Relaxed crystal structures

Y2NCl3 (C2/m), relaxed in r2SCAN:
{"group": "C2/m", "cell": {"a": 15.833, "b": 3.828, "c": 10.556, "beta": 120.34}, "sites": [["Y", "4i", 0.0872, 0, 0.454], ["Y", "4i", 0.3633, 0, 0.2076], ["N", "4i", 0.0761, 0, 0.6567], ["Cl", "4i", 0.1637, 0, 0.0131], ["Cl", "4i", 0.2743, 0, 0.3852], ["Cl", "4i", 0.4497, 0, 0.7532]]}

ZrNCl (R-3m), relaxed in r2SCAN:
{"group": "R-3m", "cell": {"a": 3.615, "c": 28.638}, "sites": [["Zr", "6c", 0, 0, 0.121], ["N", "6c", 0, 0, 0.1966], ["Cl", "6c", 0, 0, 0.3913]]}

ZrNBr (R-3m), relaxed in r2SCAN:
{"group": "R-3m", "cell": {"a": 3.654, "c": 30.282}, "sites": [["Zr", "6c", 0, 0, 0.1238], ["N", "6c", 0, 0, 0.1951], ["Br", "6c", 0, 0, 0.3918]]}

TaNS (P4/nmm), relaxed in r2SCAN:
{"group": "P4/nmm", "origin": 1, "cell": {"a": 3.556, "c": 6.077}, "sites": [["Ta", "2c", 0, 0.5, 0.1848], ["N", "2a", 0, 0, 0], ["S", "2c", 0, 0.5, 0.6179]]}
